Relaxed structures from a DFT study of these cases:
- the reaction Hf(acac)3* + F* + Hacac(g) → Hf(acac)4* + HF(g) at a top Hf atom (originally bonded to already come out onto the surface, 6.3 Å from its site, and has 6 F) on fluorinated monoclinic HfO2(-111), with 18.3 F per nm²
- the reaction Hf(acac)4* → Hf vacancy + Hf(acac)4(g) at a top Hf atom (originally bonded to already come out onto the surface, 6.3 Å from its site, and has 6 F) on fluorinated monoclinic HfO2(-111), with 18.3 F per nm²
- the reaction Hf* + 4 F* → Hf vacancy + HfF4(g) at a top Hf atom (originally bonded to already come out onto the surface, 6.3 Å from its site, and has 6 F) on fluorinated monoclinic HfO2(-111), with 18.3 F per nm²
- the reaction Hf* + 4 F* + 4 Hacac(g) → Hf vacancy + Hf(acac)4(g) + 4 HF(g) at a top Hf atom (originally bonded to already come out onto the surface, 6.3 Å from its site, and has 6 F) on fluorinated monoclinic HfO2(-111), with 18.3 F per nm²
- the reaction Hf(acac)3* + F* + Sn(acac)2(g) → Hf(acac)4* + SnF(acac)(g) at a top Hf atom (originally bonded to already come out onto the surface, 6.3 Å from its site, and has 6 F) on fluorinated monoclinic HfO2(-111), with 18.3 F per nm²
- the reaction Hf* + 4 F* + 4 Sn(acac)2(g) → Hf vacancy + Hf(acac)4(g) + 4 SnF(acac)(g) at a top Hf atom (originally bonded to already come out onto the surface, 6.3 Å from its site, and has 6 F) on fluorinated monoclinic HfO2(-111), with 18.3 F per nm²
- a top Hf atom (originally bonded to already come out onto the surface, 6.3 Å from its site, and has 6 F) carrying 3 acac (the surface has 3 F fewer) on fluorinated monoclinic HfO2(-111), with 18.3 F per nm²
- a top Hf atom (originally bonded to already come out onto the surface, 6.3 Å from its site, and has 6 F) carrying 4 acac (the surface has 4 F fewer) on fluorinated monoclinic HfO2(-111), with 18.3 F per nm²

They can include metastable forms and reference structures, such as a clean host or a free molecule. Learned potentials proposed many of the starting structures, and made any amorphous part.

A slab (C20F44H28Hf36O56), relaxed in r2SCAN+rVV10 with the first 48 atoms held:
184
Lattice="11.8704 0 0 -4.9449 11.0328 0 0 0 30" pbc="T T F"
F 9.338 1.95 6.002
F 3.736 5.632 6
F -1.868 9.308 6
F 6.496 1.331 6.55
F 0.893 5.012 6.549
F 7.156 8.689 6.55
F 2.478 2.904 6.79
F 8.741 6.584 6.793
F 3.136 10.257 6.793
F -0.059 2.375 6.91
F 6.208 6.051 6.912
F 0.603 9.726 6.913
F 7.902 3.656 7.112
F 2.297 7.333 7.113
F -3.308 11.009 7.113
F 10.588 0.273 7.436
F 4.982 3.952 7.436
F -0.624 7.63 7.437
O 4.238 0.622 7.831
Hf 9.644 2.478 7.787
O -1.368 4.301 7.831
Hf 4.039 6.155 7.787
O 4.898 7.978 7.832
Hf -1.566 9.832 7.787
Hf 6.326 0.195 8.047
Hf 0.721 3.875 8.045
Hf 6.986 7.552 8.046
Hf 3.796 2.488 8.232
Hf -1.809 6.166 8.234
Hf 4.457 9.844 8.233
F 8.348 0.873 8.5
F 2.743 4.551 8.499
F -2.862 8.229 8.502
Hf 0.484 0.349 8.714
Hf 6.749 4.027 8.713
Hf 1.143 7.705 8.713
F 1.806 2.053 8.871
O 5.873 2.157 8.941
F 8.072 5.729 8.873
O 0.267 5.835 8.941
F 2.467 9.407 8.875
O 6.533 9.512 8.942
O -0.677 2.062 9.205
O 5.588 5.74 9.205
O -0.017 9.419 9.206
O 8.494 3.226 9.455
O 2.889 6.904 9.455
O -2.716 10.583 9.456
O 3.798 2.911 10.181
O -1.791 6.577 10.182
O 4.487 10.304 10.162
O 6.608 0.193 10.482
O 1.013 3.887 10.52
O 7.264 7.559 10.499
O 0.208 0.26 10.807
O 6.476 3.946 10.815
O 0.882 7.612 10.825
Hf 5.484 1.984 11.098
Hf -0.111 5.661 11.128
Hf 6.158 9.329 11.104
O 4.202 0.419 11.233
O 4.847 7.778 11.208
Hf -0.265 2.31 11.257
O -1.382 4.086 11.279
Hf 5.965 6.001 11.3
Hf 0.368 9.682 11.294
Hf 8.542 3.508 11.515
Hf 2.932 7.147 11.485
Hf -2.68 10.858 11.511
O 9.673 1.694 11.629
O 4.011 5.359 11.561
O -1.569 9.047 11.551
Hf 8.384 0.114 11.711
Hf -2.835 7.471 11.739
Hf 2.772 3.75 11.792
O 1.735 1.849 12.037
O 8.006 5.547 11.998
O 2.443 9.215 11.998
O 7.242 1.904 12.272
O -3.963 9.272 12.317
O 1.624 5.595 12.389
O 5.072 10.135 12.643
O 4.471 2.822 12.677
O -1.146 6.51 12.685
F -0.176 2.672 13.336
O 5.962 6.377 13.349
O 0.467 10.029 13.342
O 8.718 3.683 13.593
O 3.23 7.345 13.599
O -2.282 11.012 13.586
O -3.22 7.328 13.85
O 8.052 0.036 13.916
O 2.393 3.656 13.93
Hf 7.652 5.405 14.086
Hf 2.17 9.16 14.065
O 0.169 0.088 14.19
Hf 1.44 1.675 14.259
F 0.766 7.509 14.271
Hf 7.692 2.125 14.412
O 6.439 3.783 14.454
Hf 2.042 5.654 14.538
Hf -3.542 9.374 14.511
F 5.661 1.315 14.602
F 6.207 8.737 14.572
Hf 5.195 10.757 14.631
Hf 4.505 3.351 14.721
F 0.033 5.245 14.746
Hf -1.291 6.9 14.711
F 9.752 1.682 14.807
O -1.501 8.891 14.83
O 4.06 5.274 14.948
Hf -0.692 10.715 15.035
Hf 4.857 7.086 15.068
F 3.328 1.688 15.237
F 3.939 9.129 15.266
F 9.256 5.49 15.442
F 6.628 6.166 15.733
F 1.181 9.774 15.703
F 0.725 2.257 15.923
F 2.626 7.148 15.888
F -2.855 10.785 15.895
F 8.071 8.433 16.204
F 7.666 1.961 16.323
F 1.923 4.737 16.395
F 5.583 10.63 16.519
F 4.918 3.056 16.574
O -0.79 7.072 16.719
F -0.524 10.979 16.936
O 4.926 7.445 17.086
H 9.687 2.821 17.31
O -0.186 4.513 17.655
H -2.046 9.115 17.7
H 2.731 9.155 17.732
C -1.501 7.046 17.795
H 7.058 8.829 17.979
H 1.422 0.208 18.1
C -1.389 4.606 18.067
O 3.762 5.034 18.085
H 1.032 9.319 18.104
C 5.62 7.283 18.155
C 9.738 3.335 18.274
C -1.969 5.852 18.334
C -1.818 8.35 18.437
Hf 1.708 4.786 18.501
H 8.722 3.49 18.632
O 1.45 6.84 18.608
C 2.007 9.14 18.553
H 5.245 2.896 18.683
C 4.87 4.963 18.709
C 6.299 8.497 18.689
H 5.566 9.305 18.749
H 3.022 0.403 18.756
O 2.083 2.772 18.751
C 5.736 6.062 18.815
H 10.292 2.666 18.937
C 1.965 0.441 19.023
H 9.036 5.89 18.983
H -0.923 8.673 18.98
C 2.088 7.796 19.186
H -2.632 8.251 19.152
H 2.264 9.939 19.247
C 1.58 1.813 19.437
C 5.204 3.694 19.426
H 6.511 5.994 19.567
H 6.742 8.315 19.668
H -3.229 10.73 19.778
H 6.156 3.761 19.95
H 4.406 3.449 20.129
O 0.385 4.343 20.149
C 2.853 7.601 20.334
O 2.671 5.248 20.407
C 0.694 2.028 20.494
C 0.147 3.28 20.799
H 3.304 8.465 20.799
C 3.084 6.341 20.901
H 0.365 1.172 21.066
H 10.098 3.804 21.538
C -0.828 3.421 21.93
H 4.728 5.56 21.995
C 3.877 6.222 22.169
H -1.004 2.483 22.451
H 4.23 7.185 22.532
H -0.45 4.167 22.633
H 3.256 5.751 22.933

A slab (C20F44H28Hf36O56), relaxed in r2SCAN+rVV10 with the first 48 atoms held:
184
Lattice="11.8704 0 0 -4.9449 11.0328 0 0 0 30" pbc="T T F"
F 9.338 1.95 6.002
F 3.736 5.632 6
F -1.868 9.308 6
F 6.496 1.331 6.55
F 0.893 5.012 6.549
F 7.156 8.689 6.55
F 2.478 2.904 6.79
F 8.741 6.584 6.793
F 3.136 10.257 6.793
F -0.059 2.375 6.91
F 6.208 6.051 6.912
F 0.603 9.726 6.913
F 7.902 3.656 7.112
F 2.297 7.333 7.113
F -3.308 11.009 7.113
F 10.588 0.273 7.436
F 4.982 3.952 7.436
F -0.624 7.63 7.437
O 4.238 0.622 7.831
Hf 9.644 2.478 7.787
O -1.368 4.301 7.831
Hf 4.039 6.155 7.787
O 4.898 7.978 7.832
Hf -1.566 9.832 7.787
Hf 6.326 0.195 8.047
Hf 0.721 3.875 8.045
Hf 6.986 7.552 8.046
Hf 3.796 2.488 8.232
Hf -1.809 6.166 8.234
Hf 4.457 9.844 8.233
F 8.348 0.873 8.5
F 2.743 4.551 8.499
F -2.862 8.229 8.502
Hf 0.484 0.349 8.714
Hf 6.749 4.027 8.713
Hf 1.143 7.705 8.713
F 1.806 2.053 8.871
O 5.873 2.157 8.941
F 8.072 5.729 8.873
O 0.267 5.835 8.941
F 2.467 9.407 8.875
O 6.533 9.512 8.942
O -0.677 2.062 9.205
O 5.588 5.74 9.205
O -0.017 9.419 9.206
O 8.494 3.226 9.455
O 2.889 6.904 9.455
O -2.716 10.583 9.456
O 3.8 2.905 10.185
O -1.795 6.58 10.163
O 4.477 10.299 10.17
O 6.61 0.19 10.504
O 1.006 3.868 10.504
O 7.254 7.561 10.48
O 0.212 0.268 10.806
O 6.477 3.939 10.815
O 0.88 7.617 10.82
Hf 5.486 1.984 11.113
Hf -0.106 5.649 11.091
Hf 6.152 9.337 11.101
O 4.206 0.419 11.244
O 4.855 7.777 11.214
Hf -0.268 2.305 11.258
O -1.383 4.083 11.287
Hf 5.961 5.994 11.292
Hf 0.373 9.681 11.326
Hf 8.54 3.5 11.519
O 4.02 5.355 11.55
Hf 2.931 7.155 11.482
Hf -2.673 10.858 11.513
O 9.663 1.692 11.623
O -1.568 9.049 11.558
Hf 8.375 0.105 11.739
Hf -2.862 7.486 11.7
Hf 2.783 3.75 11.789
O 7.997 5.549 11.994
O 2.438 9.21 12.036
O 1.751 1.845 12.051
O 7.237 1.903 12.299
O 1.637 5.581 12.326
O -3.967 9.288 12.309
O -1.199 6.519 12.599
O 5.09 10.151 12.649
O 4.48 2.837 12.699
F -0.177 2.616 13.338
O 5.951 6.335 13.358
O 0.47 10.057 13.385
O 8.706 3.689 13.604
O 3.282 7.318 13.563
O -2.249 10.997 13.607
O -3.234 7.34 13.815
O 8.055 0.03 13.942
O 2.397 3.672 13.94
F 0.741 7.509 13.932
Hf 7.66 5.407 14.088
Hf 2.162 9.113 14.124
O 0.197 0.088 14.241
Hf 1.473 1.67 14.252
Hf 7.69 2.12 14.441
F -0.034 5.166 14.411
O 6.436 3.796 14.501
Hf 1.982 5.683 14.484
Hf -3.518 9.369 14.527
Hf -1.275 6.879 14.566
F 6.245 8.74 14.582
Hf 5.205 10.767 14.634
F 5.664 1.337 14.705
F 9.753 1.689 14.799
Hf 4.495 3.397 14.76
O -1.47 8.85 14.861
Hf 4.87 7.082 15.036
O 3.959 5.309 15.051
Hf -0.685 10.683 15.102
F 3.988 9.117 15.234
F 3.363 1.698 15.274
F 9.303 5.544 15.436
F 6.649 6.196 15.734
F 2.386 7.382 15.696
F 1.196 9.821 15.744
F 0.809 2.335 15.914
F -2.806 10.795 15.914
F -3.738 8.437 16.212
F -0.155 6.918 16.27
F 7.695 1.982 16.36
F 1.465 5.095 16.359
F 5.528 10.663 16.541
F 4.853 3.242 16.646
O 4.781 7.352 17.037
O -0.557 10.774 17.127
H 7.728 3.961 17.749
H 8.012 5.727 17.665
H 3.055 1.97 17.884
H 7.256 8.002 17.997
H 3.635 9.792 18.003
H 0.824 1.398 18.057
Hf 0.64 6.158 18.106
C 9.736 4.595 18.214
C 8.255 4.808 18.193
O -1.409 5.652 18.161
C 5.261 7.301 18.237
O 1.82 7.968 18.19
H 6.08 9.255 18.196
H 2.111 10.635 18.174
H 9.609 2.468 18.333
C -1.142 11.028 18.257
C 10.269 3.323 18.356
O 2.765 5.679 18.351
O -0.605 8.086 18.373
H 4.665 1.904 18.536
C 3.679 1.441 18.608
C -0.243 3.136 18.621
C 6.355 8.261 18.556
O 0.615 4.084 18.664
C 2.835 10.013 18.712
C 0.255 1.758 18.917
H 11.306 1.064 19.093
C 2.149 8.748 19.117
C -1.604 10.074 19.143
H 7.901 4.91 19.225
C 3.642 5.645 19.245
C 4.814 6.437 19.223
C -1.387 8.665 19.154
H 3.27 1.579 19.606
H 6.568 8.289 19.623
H 3.23 10.57 19.56
H -2.968 7.371 19.665
H 0.924 1.784 19.778
H -2.156 10.466 19.987
H 5.395 6.438 20.137
O 0.743 6.415 20.166
C -2.14 7.86 20.183
H 4.122 3.891 20.331
C 3.44 4.74 20.432
H 2.417 4.371 20.453
C 1.875 8.477 20.482
H -1.513 7.067 20.586
C 1.215 7.347 20.928
H -2.546 8.48 20.981
H 2.217 9.189 21.219
H 3.691 5.247 21.365
C 0.995 7.119 22.391
H -0.077 7.061 22.59
H 1.419 6.152 22.67
H 1.435 7.903 23.004

A slab (C20F44H28Hf36O56), relaxed in r2SCAN+rVV10 with the first 48 atoms held:
184
Lattice="11.8704 0 0 -4.9449 11.0328 0 0 0 30" pbc="T T F"
F 9.338 1.95 6.002
F 3.736 5.632 6
F -1.868 9.308 6
F 6.496 1.331 6.55
F 0.893 5.012 6.549
F 7.156 8.689 6.55
F 2.478 2.904 6.79
F 8.741 6.584 6.793
F 3.136 10.257 6.793
F -0.059 2.375 6.91
F 6.208 6.051 6.912
F 0.603 9.726 6.913
F 7.902 3.656 7.112
F 2.297 7.333 7.113
F -3.308 11.009 7.113
F 10.588 0.273 7.436
F 4.982 3.952 7.436
F -0.624 7.63 7.437
O 4.238 0.622 7.831
Hf 9.644 2.478 7.787
O -1.368 4.301 7.831
Hf 4.039 6.155 7.787
O 4.898 7.978 7.832
Hf -1.566 9.832 7.787
Hf 6.326 0.195 8.047
Hf 0.721 3.875 8.045
Hf 6.986 7.552 8.046
Hf 3.796 2.488 8.232
Hf -1.809 6.166 8.234
Hf 4.457 9.844 8.233
F 8.348 0.873 8.5
F 2.743 4.551 8.499
F -2.862 8.229 8.502
Hf 0.484 0.349 8.714
Hf 6.749 4.027 8.713
Hf 1.143 7.705 8.713
F 1.806 2.053 8.871
O 5.873 2.157 8.941
F 8.072 5.729 8.873
O 0.267 5.835 8.941
F 2.467 9.407 8.875
O 6.533 9.512 8.942
O -0.677 2.062 9.205
O 5.588 5.74 9.205
O -0.017 9.419 9.206
O 8.494 3.226 9.455
O 2.889 6.904 9.455
O -2.716 10.583 9.456
O 3.8 2.905 10.185
O -1.795 6.58 10.163
O 4.477 10.298 10.17
O 6.609 0.19 10.503
O 1.006 3.868 10.504
O 7.254 7.56 10.48
O 0.212 0.268 10.806
O 6.477 3.939 10.815
O 0.88 7.617 10.82
Hf 5.486 1.983 11.112
Hf -0.106 5.649 11.091
Hf 6.152 9.337 11.101
O 4.206 0.419 11.244
O 4.855 7.777 11.215
Hf -0.269 2.304 11.258
O -1.383 4.083 11.288
Hf 5.961 5.994 11.291
Hf 0.372 9.681 11.326
Hf 8.54 3.5 11.518
O 4.019 5.355 11.549
Hf 2.931 7.155 11.482
Hf -2.673 10.857 11.513
O 9.663 1.693 11.622
O -1.569 9.049 11.558
Hf 8.375 0.105 11.739
Hf -2.863 7.486 11.7
Hf 2.783 3.75 11.789
O 7.997 5.549 11.994
O 2.438 9.21 12.036
O 1.75 1.845 12.051
O 7.237 1.903 12.299
O 1.637 5.581 12.327
O -3.967 9.288 12.308
O -1.199 6.52 12.6
O 5.09 10.153 12.648
O 4.48 2.837 12.697
F -0.178 2.615 13.338
O 5.95 6.333 13.358
O 0.468 10.054 13.386
O 8.706 3.688 13.604
O 3.281 7.318 13.563
O -2.249 10.997 13.607
O -3.235 7.34 13.817
O 8.055 0.029 13.942
O 2.397 3.672 13.939
F 0.74 7.508 13.937
Hf 7.66 5.405 14.087
Hf 2.162 9.113 14.124
O 0.196 0.088 14.242
Hf 1.473 1.669 14.251
Hf 7.69 2.119 14.442
F -0.034 5.166 14.413
O 6.437 3.795 14.499
Hf 1.983 5.682 14.485
Hf -3.521 9.368 14.53
Hf -1.276 6.879 14.567
F 6.24 8.738 14.572
Hf 5.204 10.765 14.635
F 5.664 1.337 14.704
F 9.753 1.688 14.801
Hf 4.496 3.397 14.758
O -1.474 8.849 14.867
O 3.959 5.308 15.049
Hf 4.87 7.082 15.035
Hf -0.687 10.683 15.103
F 3.987 9.116 15.237
F 3.364 1.7 15.274
F 9.302 5.543 15.436
F 6.65 6.196 15.733
F 2.388 7.378 15.699
F 1.196 9.818 15.744
F 0.808 2.336 15.912
F -2.807 10.798 15.913
F -3.761 8.451 16.215
F -0.161 6.909 16.276
F 7.694 1.976 16.36
F 1.468 5.089 16.361
F 5.529 10.657 16.541
F 4.858 3.247 16.644
O 4.784 7.346 17.039
O -0.556 10.78 17.124
H 8.003 5.657 17.619
H 7.715 3.905 17.843
H 3.06 1.981 17.862
H 0.851 1.38 18.055
Hf 0.628 6.139 18.105
H 7.307 7.881 18.092
H 6.182 9.204 18.109
H 3.618 9.785 18.057
C 9.734 4.565 18.212
C 8.255 4.779 18.208
O -1.414 5.625 18.166
C 5.265 7.292 18.238
O 1.783 7.962 18.2
H 2.081 10.615 18.174
C 3.809 0.011 18.256
H 9.617 2.437 18.309
C 10.274 3.295 18.336
O 2.753 5.681 18.365
O -0.647 8.079 18.373
H 4.665 1.924 18.526
C 3.68 1.459 18.594
C -0.238 3.111 18.605
C 6.382 8.229 18.556
O 0.617 4.061 18.654
C 2.794 10.005 18.739
C 0.262 1.734 18.904
H 11.313 1.035 19.06
C 2.108 8.736 19.133
H 7.93 4.972 19.237
C 4.807 6.44 19.23
C -1.36 8.689 19.19
C -1.578 10.099 19.159
C 3.632 5.653 19.259
H 3.262 1.603 19.587
H 6.521 8.323 19.632
H 3.158 10.572 19.594
H 0.912 1.761 19.779
H -2.107 10.498 20.016
H 5.389 6.442 20.142
O 0.707 6.393 20.164
H 4.03 3.849 20.282
H -1.837 6.886 20.268
C -2.014 7.955 20.34
H -3.086 8.156 20.332
C 3.432 4.75 20.447
H 2.387 4.46 20.529
C 1.837 8.452 20.496
C 1.187 7.312 20.933
H 2.185 9.155 21.239
H -1.627 8.333 21.29
H 3.787 5.213 21.368
C 1 7.052 22.396
H -0.059 6.883 22.603
H 1.521 6.128 22.66
H 1.372 7.866 23.015
